Relaxed structures from a DFT study of S substituting for Al at the coincidence interface of Al-terminated θ-CuAl2(001) with O-terminated α-quartz SiO2(0001)

They can include metastable forms and reference structures, such as a clean host or a free molecule. Learned potentials proposed many of the starting structures, and made any amorphous part.

A periodic cell (Al59Cu30O60SSi25), relaxed in r2SCAN with the first 33 atoms held:
175
Lattice="6.0007 6.0007 0 -12.0015 6.0007 0 0.1169 0.6609 22.6178" pbc="T T T"
Al 0.619 3.66 0.053
Al -5.55 5.508 0.087
Al 3.239 3.536 0.199
Al -7.924 4.222 0.271
Cu -5.971 8.107 0.367
Cu 0.267 1.267 0.821
Al 4.254 6.035 0.824
Al -0.19 6.169 0.822
Cu -5.81 2.96 0.87
Al -7.875 6.956 1.012
Cu -3.74 4.125 1.244
Al -4.161 9.247 1.242
Si 0.973 8.276 19.82
Si -8.948 5.575 20.029
Si -3.844 6.82 20.084
Si -0.735 3.488 20.204
Si -7.188 10.127 20.227
O -0.461 8.734 20.315
O -10.153 6.341 20.795
O -2.442 6.659 20.939
O -5.091 6.608 21.023
O 2.003 7.923 21.016
O -8.457 9.69 21.11
O -2.273 10.514 21.092
O 0.512 3.317 21.195
O -2.027 3.926 21.155
Al -1.923 8.589 21.187
O -5.868 10.186 21.176
Cu -9.641 8.009 22.038
Al -5.25 11.638 22.083
Al -3.192 2.905 22.272
Al -2.028 5.475 22.258
Cu 2.129 6.307 22.436
Cu -2.005 7.808 1.104
Cu -9.87 5.683 1.403
Cu -1.168 3.654 1.727
Cu -4.227 6.76 1.775
Cu 1.916 7.042 1.829
Cu -7.139 9.732 1.938
Al -2.262 5.699 2.871
Al 0.837 4.816 3.013
Al -0.341 1.683 3.123
Al -5.221 4.791 3.129
Al -6.158 7.728 3.116
Al -0.234 7.775 3.129
Al 2.765 2.886 3.167
Al -3.236 2.866 3.273
Al 3.755 5.686 3.336
Al -8.092 5.765 3.296
Al -3.008 8.588 3.353
Al -5.05 10.532 3.369
Cu -10.227 6.759 4.088
Cu -1.163 3.797 4.214
Cu -7.129 3.764 4.316
Cu 1.784 6.794 4.321
Cu -4.195 6.728 4.367
Cu -7.162 9.729 4.404
Al 0.883 2.806 5.375
Al -0.235 5.826 5.433
Al -2.125 1.727 5.518
Al -5.124 2.839 5.541
Al -3.184 4.753 5.474
Al -6.227 5.823 5.539
Al -8.17 7.723 5.479
Al -3.233 10.681 5.496
Al -6.255 11.813 5.503
Al 2.747 4.689 5.635
Al -2.126 7.665 5.646
Al -5.139 8.78 5.607
Cu -1.148 3.792 6.603
Cu -10.204 6.755 6.569
Cu -1.187 9.773 6.719
Cu -4.208 6.757 6.807
Cu 1.835 6.792 6.763
Cu -7.194 9.764 6.852
Al -8.117 5.852 7.709
Al -0.161 1.79 7.813
Al -3.151 2.835 7.838
Al 0.824 4.809 7.84
Al -0.29 7.653 7.833
Al -5.128 10.714 7.841
Al -5.101 4.696 7.886
Al -2.191 5.763 7.943
Al -9.269 8.794 7.908
Al 3.914 5.837 7.963
Al -6.196 7.798 8.017
Al -3.181 8.739 8.015
Cu -10.207 6.7 8.939
Cu -1.169 3.768 8.981
Cu -1.148 9.742 9.093
Cu 2.022 6.864 9.24
Cu -4.185 6.826 9.3
Cu -7.12 9.87 9.417
Al -8.081 7.442 9.971
Al 0.678 8.548 10.213
Al 0.769 4.071 10.368
Al -5.563 5.327 10.475
Al -2.081 7.774 10.459
Al -2.306 2.422 10.57
Al -5.246 11.156 10.562
S -7.751 5.277 10.69
Al -5.491 8.348 10.724
Al 3.425 5.531 10.786
Al -1.635 5.23 10.881
Al 1.536 1.808 11.027
O -5.117 3.853 11.54
O -4.558 9.728 11.52
O 4.269 7.064 11.683
O -8.806 7.776 11.702
O -2.595 3.892 11.848
O -0.06 4.997 11.783
O -2.15 8.733 11.946
O -11.285 6.431 11.954
O 2.446 5.359 12.238
O -6.294 7.766 12.189
Si -3.982 4.082 12.708
Si -3.399 9.382 12.678
Si -0.6 0.805 12.857
Si 1.023 5.424 12.939
Si -7.712 7.909 12.909
O -4.221 5.588 13.235
O 0.521 6.857 13.532
O -0.357 2.186 13.615
O -8.003 9.34 13.588
O -3.355 10.725 13.569
O -3.894 8.213 13.679
O -4.088 3.021 13.896
O 5.186 5.611 13.899
O 1.03 4.346 14.148
O -7.917 6.819 14.077
Si -3.914 6.761 14.332
Si 1.075 7.865 14.676
Si -7.342 10.293 14.693
Si 0.061 3.232 14.777
Si -8.719 5.605 14.759
O -2.523 6.321 15.033
O -1.282 3.964 15.268
O -6.173 9.437 15.426
O -7.692 4.659 15.542
O -5.069 6.914 15.451
O 2.091 7.021 15.587
O -0.094 8.553 15.553
O 3.588 4.787 15.78
O -9.854 6.182 15.772
O 0.815 2.457 15.957
Si -1.968 5.193 16.057
Si -5.672 8.158 16.301
Si -0.859 9.656 16.468
Si 2.744 5.913 16.569
O -3.198 4.499 16.831
Si -10.492 7.269 16.805
O -0.895 5.94 16.998
O -6.878 7.445 17.098
O -5.796 4.54 17.294
O -4.537 8.753 17.294
O 1.582 5.115 17.374
O 3.736 6.766 17.504
O -1.916 8.939 17.481
O -11.645 6.594 17.721
O -9.35 7.923 17.754
Si -4.334 4.626 17.964
Si 0.254 5.691 18.117
Si -3.328 9.217 18.226
Si -7.842 7.792 18.345
Si 4.966 6.786 18.543
O -4.031 6.05 18.687
O -3.446 10.748 18.712
O 0.746 7.054 18.787
O -4.222 3.446 19.029
O -7.17 9.124 18.954
O -0.407 4.698 19.187
O -1.058 2.185 19.334
O -7.858 6.646 19.49
O 4.718 5.626 19.619
O -3.397 8.388 19.668

A periodic cell (Al59Cu30O60SSi25), relaxed in r2SCAN with the first 33 atoms held:
175
Lattice="6.0007 6.0007 0 -12.0015 6.0007 0 0.1169 0.6609 22.6178" pbc="T T T"
Al 0.619 3.66 0.053
Al -5.55 5.508 0.087
Al 3.239 3.536 0.199
Al -7.924 4.222 0.271
Cu -5.971 8.107 0.367
Cu 0.267 1.267 0.821
Al 4.254 6.035 0.824
Al -0.19 6.169 0.822
Cu -5.81 2.96 0.87
Al -7.875 6.956 1.012
Cu -3.74 4.125 1.244
Al -4.161 9.247 1.242
Si 0.973 8.276 19.82
Si -8.948 5.575 20.029
Si -3.844 6.82 20.084
Si -0.735 3.488 20.204
Si -7.188 10.127 20.227
O -0.461 8.734 20.315
O -10.153 6.341 20.795
O -2.442 6.659 20.939
O -5.091 6.608 21.023
O 2.003 7.923 21.016
O -8.457 9.69 21.11
O -2.273 10.514 21.092
O 0.512 3.317 21.195
O -2.027 3.926 21.155
Al -1.923 8.589 21.187
O -5.868 10.186 21.176
Cu -9.641 8.009 22.038
Al -5.25 11.638 22.083
Al -3.192 2.905 22.272
Al -2.028 5.475 22.258
Cu 2.129 6.307 22.436
Cu -1.995 7.82 1.079
Cu -9.874 5.693 1.424
Cu -1.135 3.496 1.75
Cu -4.143 6.708 1.73
Cu 1.954 6.988 1.815
Cu -7.149 9.639 1.928
Al -2.188 5.575 2.872
Al 0.846 4.717 2.984
Al -6.086 7.611 3.046
Al -5.205 4.708 3.052
Al -0.179 7.614 3.111
Al -0.307 1.499 3.174
Al -9.237 8.785 3.181
Al -3.181 2.776 3.266
Al 3.785 5.522 3.309
Al -8.032 5.672 3.262
Al -3.044 8.518 3.339
Al -5.053 10.471 3.344
Cu -10.164 6.629 4.121
Cu -1.069 9.616 4.186
Cu -1.085 3.619 4.264
Cu -4.104 6.568 4.299
Cu 1.864 6.653 4.292
Cu -7.102 9.552 4.347
Al 0.989 2.647 5.426
Al -0.094 5.619 5.448
Al -8.088 7.513 5.422
Al 0.978 8.68 5.45
Al -2.061 1.553 5.52
Al -3.089 4.583 5.474
Al -6.099 5.633 5.467
Al -2.016 7.459 5.507
Al -5.039 8.579 5.511
Al -3.163 10.517 5.455
Al -6.197 11.638 5.518
Al 2.932 4.587 5.681
Cu -1.063 9.573 6.547
Cu -10.149 6.561 6.641
Cu -1.043 3.571 6.675
Cu -7.046 9.486 6.715
Cu -4.062 6.563 6.754
Cu 1.949 6.652 6.767
Al -7.971 5.628 7.616
Al -0.181 7.463 7.685
Al -4.909 4.473 7.794
Al 1.065 4.539 7.759
Al -5 10.422 7.807
Al -2.121 5.584 7.921
Al -6.04 7.465 7.878
Al -9.043 8.534 7.896
Al -3.017 8.569 7.873
Al -2.988 2.571 8.007
Al 0.299 1.879 8.135
Cu -0.931 9.483 8.86
Cu -0.996 3.764 9.074
Cu -9.957 6.335 9.07
Cu -6.944 9.258 9.125
Cu 1.681 6.492 9.241
Cu -4.04 6.749 9.327
S 4.519 5.18 10.047
Al -8.48 4.676 10.104
Al -7.876 7.2 10.065
Al 0.919 8.642 10.065
Al -5.89 5.342 10.198
Al -2.074 7.951 10.426
Al 0.89 4.341 10.487
Al -2.215 2.764 10.73
Al -5.361 11.296 10.66
Al -5.481 8.163 10.817
Al 1.646 1.971 10.925
Al -1.605 5.459 10.923
Al 2.924 6.148 11.245
O -5.199 3.988 11.415
O -2.446 9.531 11.566
O -8.732 7.684 11.694
O -4.937 9.823 11.693
O -1.872 1.438 11.929
O -2.664 4.18 11.876
O -11.351 6.699 11.889
O -0.109 5.126 11.95
O -6.246 7.74 12.381
Si -4.131 4.245 12.63
Si -3.638 9.612 12.684
O 2.296 5.812 12.799
Si -0.605 0.997 12.897
Si -7.717 7.943 12.954
Si 0.781 5.628 13.231
O -4.388 5.702 13.243
O -3.569 8.212 13.452
O -8.053 9.414 13.538
O -3.573 10.859 13.68
O -0.24 2.266 13.774
O -4.246 3.114 13.764
O 5.181 5.694 13.797
O 0.15 7.024 13.777
O -8.024 6.904 14.149
Si -3.927 6.866 14.264
O 0.826 4.54 14.416
Si -7.419 10.426 14.615
Si 0.971 8.058 14.721
Si -8.853 5.73 14.847
Si -0.041 3.318 14.97
O -2.598 6.339 15.016
O -5.091 7.203 15.315
O -1.473 3.916 15.379
O -6.257 9.61 15.42
O -7.848 4.758 15.623
O 2.047 7.226 15.58
O 3.501 4.957 15.668
O -0.082 8.811 15.671
O -9.975 6.326 15.837
Si -2.127 5.213 16.084
O 0.701 2.598 16.188
Si -5.757 8.32 16.273
Si 2.662 6.048 16.508
Si -0.973 9.804 16.567
O -3.447 4.571 16.749
Si -10.575 7.365 16.93
O -6.956 7.537 17.024
O -1.06 5.942 17.056
O 1.484 5.223 17.259
O -4.64 8.838 17.321
O -5.991 4.708 17.472
O 3.671 6.803 17.511
O -2.008 8.96 17.493
O -11.701 6.605 17.8
O -9.395 7.974 17.857
Si -4.461 4.676 17.989
Si 0.179 5.718 18.092
Si -7.855 7.807 18.349
Si -3.409 9.24 18.251
Si 4.885 6.794 18.569
O -4.028 6.071 18.687
O -3.495 10.771 18.725
O 0.7 7.054 18.795
O -4.265 3.453 18.994
O -7.141 9.11 18.969
O -0.386 4.668 19.162
O -1.125 2.182 19.372
O -7.846 6.622 19.455
O 4.644 5.615 19.621
O -3.433 8.398 19.68

A periodic cell (Al59Cu30O60SSi25), relaxed in r2SCAN with the first 33 atoms held:
175
Lattice="6.0007 6.0007 0 -12.0015 6.0007 0 0.1169 0.6609 22.6178" pbc="T T T"
Al 0.619 3.66 0.053
Al -5.55 5.508 0.087
Al 3.239 3.536 0.199
Al -7.924 4.222 0.271
Cu -5.971 8.107 0.367
Cu 0.267 1.267 0.821
Al 4.254 6.035 0.824
Al -0.19 6.169 0.822
Cu -5.81 2.96 0.87
Al -7.875 6.956 1.012
Cu -3.74 4.125 1.244
Al -4.161 9.247 1.242
Si 0.973 8.276 19.82
Si -8.948 5.575 20.029
Si -3.844 6.82 20.084
Si -0.735 3.488 20.204
Si -7.188 10.127 20.227
O -0.461 8.734 20.315
O -10.153 6.341 20.795
O -2.442 6.659 20.939
O -5.091 6.608 21.023
O 2.003 7.923 21.016
O -8.457 9.69 21.11
O -2.273 10.514 21.092
O 0.512 3.317 21.195
O -2.027 3.926 21.155
Al -1.923 8.589 21.187
O -5.868 10.186 21.176
Cu -9.641 8.009 22.038
Al -5.25 11.638 22.083
Al -3.192 2.905 22.272
Al -2.028 5.475 22.258
Cu 2.129 6.307 22.436
Cu -1.993 7.811 1.078
Cu -9.87 5.69 1.434
Cu -4.149 6.718 1.742
Cu -1.122 3.564 1.767
Cu 1.971 7.004 1.828
Cu -7.14 9.649 1.939
Al -2.198 5.607 2.885
Al 0.872 4.759 3.004
Al -5.192 4.735 3.069
Al -6.086 7.618 3.075
Al -0.155 7.629 3.122
Al -0.261 1.574 3.162
Al -9.228 8.793 3.176
Al -3.159 2.814 3.286
Al 3.841 5.571 3.344
Al -8.01 5.662 3.261
Al -3.007 8.5 3.343
Al -5.023 10.446 3.373
Cu -10.146 6.63 4.086
Cu -1.042 9.623 4.199
Cu -1.05 3.676 4.294
Cu -4.095 6.583 4.345
Cu 1.893 6.67 4.321
Cu -7.104 9.579 4.376
Al -8.079 7.528 5.434
Al -2.017 1.624 5.523
Al 0.984 2.611 5.462
Al -4.988 2.697 5.496
Al -3.06 4.6 5.529
Al -6.085 5.64 5.505
Al -0.044 5.637 5.531
Al -1.999 7.455 5.548
Al -3.15 10.505 5.45
Al -6.177 11.665 5.528
Al 2.82 4.54 5.64
Al -5.059 8.593 5.566
Cu -10.097 6.535 6.596
Cu -1.067 9.575 6.556
Cu -0.971 3.621 6.739
Cu -4.061 6.57 6.805
Cu 2.008 6.64 6.807
Cu -7.118 9.546 6.751
Al -7.98 5.641 7.618
Al -0.164 7.465 7.729
Al -5.061 10.452 7.827
Al -0.045 1.519 7.901
Al -4.921 4.462 7.875
Al -6.079 7.485 7.949
Al -9.212 8.521 7.878
Al -3.079 8.585 7.887
Al -2.91 2.6 7.964
Al 0.962 4.714 8.032
Al -2.112 5.519 8.03
Al 4.019 5.611 7.99
Cu -0.987 9.474 8.865
Cu -10.103 6.354 9.049
Cu -7.069 9.298 9.149
Cu -0.973 3.575 9.208
Cu 1.882 6.875 9.314
Cu -4.095 6.662 9.389
Al -2.672 10.635 10.018
Al -8.035 7.181 10.081
Al -6.043 5.289 10.244
S 4.09 5.065 10.27
Al -2.221 7.918 10.451
Al 0.413 8.42 10.457
Al -5.662 11.251 10.597
Al -2.546 2.408 10.795
Al 0.964 4.461 10.798
Al -5.596 8.147 10.8
Al 1.439 1.927 10.918
Al -1.853 5.235 10.865
O -2.633 9.55 11.505
O -5.543 3.962 11.588
O -3.004 4.04 11.678
O -8.895 7.688 11.693
O -5.104 9.822 11.683
O -11.567 6.642 11.804
O 1.832 5.434 12.032
O -0.564 5.03 12.081
O -2.025 1.531 12.2
O -6.393 7.704 12.325
Si -4.313 4.237 12.638
Si -3.786 9.633 12.663
Si -0.724 1.012 12.939
Si -7.847 7.943 12.937
Si 0.629 5.58 13.067
O -4.408 5.742 13.178
O -3.651 8.232 13.436
O -8.112 9.416 13.545
O 0.275 7.064 13.618
O -3.675 10.866 13.673
O -0.053 2.198 13.797
O -4.293 3.214 13.869
O 5.146 5.698 13.867
O -8.103 6.893 14.134
Si -3.93 6.858 14.242
O 0.859 4.609 14.349
Si -7.435 10.401 14.627
Si 0.983 8.032 14.706
Si -8.893 5.694 14.836
Si 0.059 3.333 14.925
O -2.586 6.301 14.955
O -5.066 7.159 15.337
O -1.393 3.901 15.351
O -6.264 9.551 15.387
O -7.843 4.695 15.533
O 2.067 7.181 15.532
O 3.5 4.898 15.718
O -0.135 8.676 15.672
O -9.955 6.281 15.895
Si -2.091 5.188 16.038
O 0.824 2.659 16.166
Si -5.752 8.288 16.267
Si 2.662 6.026 16.505
Si -0.974 9.762 16.516
O -3.395 4.553 16.744
Si -10.551 7.385 16.926
O -1.057 5.945 17.031
O -6.945 7.511 17.035
O 1.474 5.226 17.263
O -4.645 8.839 17.314
O -5.954 4.674 17.376
O 3.649 6.809 17.512
O -2.015 8.982 17.491
O -11.72 6.663 17.773
O -9.38 7.96 17.889
Si -4.443 4.665 17.957
Si 0.166 5.719 18.084
Si -3.418 9.246 18.246
Si -7.839 7.792 18.36
Si 4.874 6.805 18.558
O -4.043 6.058 18.689
O -3.514 10.772 18.735
O 0.685 7.047 18.807
O -4.274 3.448 18.979
O -7.124 9.092 18.985
O -0.4 4.663 19.153
O -1.144 2.175 19.392
O -7.828 6.604 19.465
O 4.657 5.607 19.6
O -3.432 8.395 19.674

A periodic cell (Al59Cu30O60SSi25), relaxed in r2SCAN with the first 33 atoms held:
175
Lattice="6.0007 6.0007 0 -12.0015 6.0007 0 0.1169 0.6609 22.6178" pbc="T T T"
Al 0.619 3.66 0.053
Al -5.55 5.508 0.087
Al 3.239 3.536 0.199
Al -7.924 4.222 0.271
Cu -5.971 8.107 0.367
Cu 0.267 1.267 0.821
Al 4.254 6.035 0.824
Al -0.19 6.169 0.822
Cu -5.81 2.96 0.87
Al -7.875 6.956 1.012
Cu -3.74 4.125 1.244
Al -4.161 9.247 1.242
Si 0.973 8.276 19.82
Si -8.948 5.575 20.029
Si -3.844 6.82 20.084
Si -0.735 3.488 20.204
Si -7.188 10.127 20.227
O -0.461 8.734 20.315
O -10.153 6.341 20.795
O -2.442 6.659 20.939
O -5.091 6.608 21.023
O 2.003 7.923 21.016
O -8.457 9.69 21.11
O -2.273 10.514 21.092
O 0.512 3.317 21.195
O -2.027 3.926 21.155
Al -1.923 8.589 21.187
O -5.868 10.186 21.176
Cu -9.641 8.009 22.038
Al -5.25 11.638 22.083
Al -3.192 2.905 22.272
Al -2.028 5.475 22.258
Cu 2.129 6.307 22.436
Cu -2.004 7.809 1.103
Cu -9.861 5.678 1.382
Cu -1.128 3.616 1.755
Cu -4.206 6.754 1.785
Cu 1.935 7.056 1.809
Cu -7.146 9.708 1.94
Al -2.226 5.67 2.87
Al 0.866 4.816 2.998
Al -5.172 4.784 3.143
Al -6.131 7.708 3.127
Al -0.207 7.726 3.123
Al -0.259 1.659 3.163
Al 2.77 2.869 3.203
Al -3.175 2.862 3.266
Al -8.074 5.742 3.28
Al 3.797 5.665 3.327
Al -5.055 10.563 3.342
Al -3.007 8.581 3.359
Cu -10.162 6.733 4.152
Cu -7.088 3.74 4.254
Cu -1.092 3.779 4.251
Cu 1.835 6.776 4.287
Cu -4.146 6.71 4.391
Cu -7.14 9.705 4.394
Al -2.065 1.724 5.49
Al 0.944 2.733 5.46
Al -5.064 2.832 5.479
Al -3.115 4.736 5.502
Al -6.173 5.782 5.546
Al -0.153 5.802 5.459
Al -8.119 7.681 5.538
Al -3.19 10.645 5.464
Al -6.209 11.807 5.502
Al 2.751 4.68 5.604
Al -2.069 7.621 5.632
Al -5.086 8.783 5.562
Cu -1.047 3.772 6.637
Cu -1.126 9.697 6.646
Cu -10.148 6.685 6.673
Cu 1.893 6.783 6.724
Cu -7.221 9.768 6.821
Cu -4.101 6.735 6.867
Al -8.117 5.673 7.708
Al -3.073 2.86 7.776
Al -5.04 4.682 7.845
Al -6.155 7.669 7.753
Al -0.145 7.708 7.793
Al -5.152 10.635 7.789
Al 3.932 6.001 7.855
Al -9.313 8.748 7.913
Al 0.004 1.741 7.978
Al 0.907 4.863 7.993
Al -2.053 5.76 7.961
Al -3.105 8.716 8.019
Cu -1.088 3.727 8.998
Cu -1.061 9.812 9.021
Cu -10.03 6.357 9.076
Cu 1.974 7.067 9.205
Cu -7.361 10.24 9.306
Cu -3.833 6.696 9.596
S -7.099 8.066 9.774
Al -5.636 5.193 10.39
Al 0.412 8.371 10.445
Al -2.357 2.484 10.546
Al 0.752 3.812 10.482
Al -8.255 5.511 10.644
Al -2.168 8.222 10.55
Al -5.506 11.06 10.592
Al -1.712 5.307 10.784
Al 3.294 5.701 10.754
Al -10.191 7.562 11.098
Al -5.37 7.823 11.181
O -5.203 3.81 11.609
O -0.156 4.968 11.744
O 4.157 7.141 11.709
O -5.021 9.617 11.727
O -2.502 9.889 11.672
O -2.654 3.918 11.782
O -11.401 6.385 11.918
O -8.704 6.921 11.971
O 2.341 5.321 12.18
Si -4.008 4.061 12.699
O -6.182 7.419 12.685
Si -3.706 9.618 12.731
Si -0.702 0.76 12.832
Si 0.929 5.383 12.908
Si -7.701 7.54 13.131
O -4.15 5.556 13.271
O -3.491 8.131 13.35
O 0.481 6.816 13.546
O -8.115 9.068 13.526
O -0.423 2.041 13.736
O 4.989 5.452 13.708
O -4.089 2.979 13.879
O -3.794 10.748 13.857
O 0.948 4.268 14.084
Si -3.775 6.796 14.244
O -7.978 6.649 14.441
Si -7.479 10.151 14.557
Si 1.09 7.82 14.672
Si 0.032 3.163 14.806
Si -8.899 5.47 15.005
O -2.424 6.335 15.005
O -1.29 3.912 15.331
O -4.917 7.109 15.329
O -6.248 9.416 15.336
O 2.125 6.975 15.556
O -0.059 8.488 15.593
O -1.898 10.36 15.575
O 3.485 4.675 15.669
O 0.85 2.441 15.983
Si -1.955 5.19 16.059
O -9.934 6.073 16.068
Si -5.635 8.223 16.256
Si 2.764 5.843 16.519
Si -0.877 9.545 16.51
O -3.241 4.559 16.797
Si -10.483 7.323 16.938
O -0.881 5.925 17.008
O -6.767 7.445 17.109
O -5.838 4.552 17.233
O -4.506 8.861 17.231
O 1.6 5.103 17.372
O 3.827 6.655 17.417
O -1.866 8.838 17.599
O -9.264 8.007 17.753
Si -4.378 4.646 17.936
O -11.599 6.726 17.928
Si 0.276 5.681 18.118
Si -3.313 9.21 18.238
Si -7.766 7.794 18.342
Si 4.93 6.8 18.586
O -4.067 6.059 18.681
O -3.413 10.744 18.709
O 0.763 7.041 18.796
O -4.262 3.45 18.987
O -7.102 9.124 18.961
O -0.381 4.674 19.174
O -1.196 2.204 19.358
O -7.848 6.639 19.476
O 4.667 5.632 19.646
O -3.438 8.391 19.676

A periodic cell (Al59Cu30O60SSi25), relaxed in r2SCAN with the first 33 atoms held:
175
Lattice="6.0007 6.0007 0 -12.0015 6.0007 0 0.1169 0.6609 22.6178" pbc="T T T"
Al 0.619 3.66 0.053
Al -5.55 5.508 0.087
Al 3.239 3.536 0.199
Al -7.924 4.222 0.271
Cu -5.971 8.107 0.367
Cu 0.267 1.267 0.821
Al 4.254 6.035 0.824
Al -0.19 6.169 0.822
Cu -5.81 2.96 0.87
Al -7.875 6.956 1.012
Cu -3.74 4.125 1.244
Al -4.161 9.247 1.242
Si 0.973 8.276 19.82
Si -8.948 5.575 20.029
Si -3.844 6.82 20.084
Si -0.735 3.488 20.204
Si -7.188 10.127 20.227
O -0.461 8.734 20.315
O -10.153 6.341 20.795
O -2.442 6.659 20.939
O -5.091 6.608 21.023
O 2.003 7.923 21.016
O -8.457 9.69 21.11
O -2.273 10.514 21.092
O 0.512 3.317 21.195
O -2.027 3.926 21.155
Al -1.923 8.589 21.187
O -5.868 10.186 21.176
Cu -9.641 8.009 22.038
Al -5.25 11.638 22.083
Al -3.192 2.905 22.272
Al -2.028 5.475 22.258
Cu 2.129 6.307 22.436
Cu -2.008 7.806 1.086
Cu -9.868 5.676 1.402
Cu -1.13 3.641 1.754
Cu -4.216 6.762 1.773
Cu 1.937 7.049 1.807
Cu -7.161 9.697 1.967
Al -2.226 5.684 2.87
Al 0.883 4.815 2.978
Al -5.175 4.769 3.103
Al -6.152 7.698 3.133
Al -0.195 7.705 3.127
Al -0.222 1.692 3.153
Al -3.15 2.844 3.254
Al 2.743 2.879 3.254
Al -8.079 5.736 3.289
Al -2.992 8.577 3.335
Al 3.864 5.683 3.364
Al -5.05 10.528 3.382
Cu -7.069 3.728 4.223
Cu -1.08 3.781 4.241
Cu -10.172 6.716 4.166
Cu 1.873 6.759 4.291
Cu -4.147 6.701 4.351
Cu -7.134 9.689 4.444
Al -0.128 5.785 5.434
Al -2.022 1.717 5.5
Al -5.041 2.791 5.471
Al -3.126 4.73 5.466
Al -6.151 5.768 5.492
Al -8.134 7.671 5.514
Al -3.17 10.604 5.496
Al -6.187 11.78 5.548
Al 0.9 2.681 5.582
Al 2.762 4.641 5.629
Al -2.072 7.598 5.58
Al -5.13 8.713 5.627
Cu -1.104 3.81 6.629
Cu -1.097 9.682 6.582
Cu -10.108 6.629 6.674
Cu 1.958 6.741 6.742
Cu -4.151 6.711 6.808
Cu -7.194 9.751 6.897
Al -7.954 5.801 7.664
Al -3.146 2.872 7.758
Al -0.169 7.578 7.761
Al -5.075 4.68 7.885
Al 0.854 4.806 7.933
Al -3.149 8.676 7.933
Al -5.076 10.529 7.88
Al -2.156 5.671 7.973
Al 3.964 5.852 8.027
Al -9.268 8.689 7.979
Al -6.123 7.766 8.091
Cu -1.063 9.593 8.881
Cu -1.091 3.593 9.031
S -0.406 1.259 9.092
Cu -10.151 6.45 9.09
Cu 1.97 6.987 9.209
Cu -4.152 6.731 9.406
Cu -7.273 9.703 9.426
Al -2.764 10.688 10.041
Al -8.074 7.309 10.087
Al -6.091 5.356 10.295
Al -2.192 7.92 10.425
Al 0.422 8.479 10.36
Al -2.52 2.389 10.588
Al 0.741 4.119 10.596
Al -5.672 11.103 10.628
Al 3.367 5.588 10.715
Al -1.852 5.211 10.771
Al -5.658 8.141 10.891
Al 1.475 1.769 11.103
O -2.598 9.563 11.515
O -5.458 3.962 11.564
O -2.876 3.914 11.707
O 2.001 5.135 11.814
O -8.871 7.599 11.83
O -5.074 9.727 11.771
O -0.416 4.997 11.892
O 3.951 7.051 11.876
O -11.515 6.456 11.954
O -6.347 7.629 12.462
Si -4.223 4.169 12.616
Si -3.722 9.577 12.692
Si -0.783 0.855 12.912
Si 0.795 5.429 12.886
Si -7.808 7.862 13.044
O -4.285 5.669 13.18
O 0.542 6.908 13.472
O -3.551 8.182 13.466
O -8.091 9.364 13.592
O -0.484 2.239 13.651
O -3.639 10.822 13.693
O -4.22 3.132 13.848
O 5.05 5.665 13.968
O 0.974 4.386 14.106
Si -3.856 6.804 14.246
O -8.102 6.869 14.278
Si 1.08 7.91 14.643
Si -7.426 10.307 14.712
Si 0.066 3.24 14.8
Si -8.831 5.578 14.876
O -2.507 6.271 14.966
O -5.004 7.092 15.338
O -1.208 3.963 15.449
O -7.732 4.548 15.432
O -6.211 9.484 15.405
O 2.156 7.064 15.486
O -0.088 8.499 15.593
O 3.519 4.756 15.83
O 0.94 2.412 15.853
O -9.876 6.047 16.009
Si -2.01 5.208 16.086
Si -5.681 8.22 16.28
Si -0.887 9.631 16.448
Si 2.687 5.944 16.538
O -3.287 4.521 16.781
Si -10.496 7.281 16.863
O -1.047 6.028 17.087
O -6.868 7.46 17.069
O 1.445 5.181 17.247
O -5.856 4.57 17.26
O -4.567 8.804 17.293
O 3.652 6.765 17.527
O -1.947 8.948 17.474
O -11.715 6.7 17.742
O -9.347 7.957 17.787
Si -4.392 4.641 17.947
Si 0.178 5.726 18.108
Si -3.35 9.229 18.231
Si -7.825 7.792 18.34
Si 4.891 6.807 18.559
O -4.061 6.052 18.683
O -3.469 10.754 18.723
O 0.742 7.041 18.806
O -4.259 3.445 18.991
O -7.145 9.113 18.96
O -0.402 4.668 19.158
O -1.143 2.188 19.368
O -7.847 6.625 19.463
O 4.697 5.616 19.606
O -3.405 8.385 19.66
